Crystal record: Cs2Na3LiF6 (C2)

This crystal was derived from CsNa2F3 (Immm; itself a constructed crystal) by replacing 25% of the Na by Li in an ordered pattern.

Method
We optimised the atoms and lattice with plane-wave r2SCAN in our DFT code, keeping the symmetry. We then ran the hybrid HSE06 (our DFT code) on the result. For comparison we relaxed it with PBEsol (our DFT code).

Computing times, on virtual CPUs of a shared AMD EPYC server
Method | k-points | One run
r2SCAN (our DFT code) | 5×4×5 | 67 s on 1 CPU
PBEsol (our DFT code) | 5×4×5 | 48 s on 1 CPU
r2SCAN+D3(BJ)-ATM (our DFT code) | 5×4×5 | 33 s on 1 CPU
HSE06 (our DFT code) | 3×3×3 | 68 s on 1 CPU
RPA@r2SCAN (VASP) | n/a | not given
HSE06+BSE (VASP) | 3×3×3 | not given
One run is the wall time to compute the 12-atom cell from scratch, at fixed geometry with those k-points, plus any analysis of its bands, orbitals and charges, which differs between methods. Semilocal runs correct the energies, forces and stresses of HSE06 (our DFT code) for a coarse k-mesh, and a single run's time leaves them out. The time of a method with +BSE in its name includes its semilocal bands and screening, but not the run whose gap it borrows. The RPA's time for a cell covers about twenty starts of its program, on the primitive cell and several k-meshes, which count as one run.

The HSE06 k-mesh is coarse, which can put its gap about 0.05 eV off.

Structure
The crystal is monoclinic (C2). Its primitive cell in POSCAR format:
Cs2Na3LiF6
1.0
4.0092 4.393 0
4.0108 -4.3943 0
-2.0046 -2.1965 -5.5411
F Li Na Cs
6 1 3 2
Direct
0.017 0.5 0.0341
0.4989 0 0.9978
0.4951 0.7318 0.5243
0.0292 0.2682 0.5243
0.9768 0.7443 0.4464
0.4696 0.2557 0.4464
0.1917 0.5 0.3834
0.6943 0 0.3886
0.3044 0 0.6089
0.8115 0.5 0.623
0.0084 0 0.0168
0.5031 0.5 0.0061

Properties
Band gap (eV): r2SCAN gives 6.92, HSE06 gives 8.12, PBEsol gives 5.91
Formation energy (eV/atom): r2SCAN gives −2.916, PBEsol gives −2.695
Volume per atom (Å³): r2SCAN gives 16.27, PBEsol gives 16.32
Mean static permittivity: r2SCAN gives 8.7
Bulk modulus (GPa): PBEsol gives 36

In r2SCAN the gap is direct in this ordered cell; the valence edge is mainly F p; the conduction edge is mainly Cs s and Na s. Excitons were added by the Bethe-Salpeter equation (HSE06+BSE, in VASP), on PBEsol bands moved rigidly to the gap of HSE06. A supercell's folded zone can make an indirect gap and its exciton count as direct. In tests, such excitons' binding energies lay up to 35% above those of published calculations. The ions are held still. In a polar crystal their screening weakens the real binding, at times severalfold if it is well under 1 eV. The equation's k-mesh and limited bands can put its refractive index 5% off, or 10% near the absorption edge. HSE06's gap is often 1 to 3 eV too narrow in a wide-gap crystal, and about 1 eV in a thin film, which puts the excitons too low by as much, and an index up to 15% too high. In HSE06+BSE, the lowest direct exciton's binding energy is 1.60 eV, the lowest bright exciton's energy is 6.53 eV and the mean refractive index at 589 nm is 1.56. The binding energy counts from the smallest direct gap, and that exciton is bright.

Stability
At 0 K, r2SCAN finds no imaginary vibration at the zone centre. Its r2SCAN energy of mixing from CsNa2F3 and CsLi2F3 in the Immm structure is +6 meV/atom. The RPA's numerical error is about 5 meV per atom in a crystal with a clear gap and 15 in one without, or at times three times that, so it doesn't resolve smaller differences. In RPA@r2SCAN (VASP), at the r2SCAN geometry, this crystal's formation energy from the elements is −2.922 eV/atom, and its energy of mixing from CsNa2F3 and CsLi2F3 in the Immm structure is 7.1 meV/atom.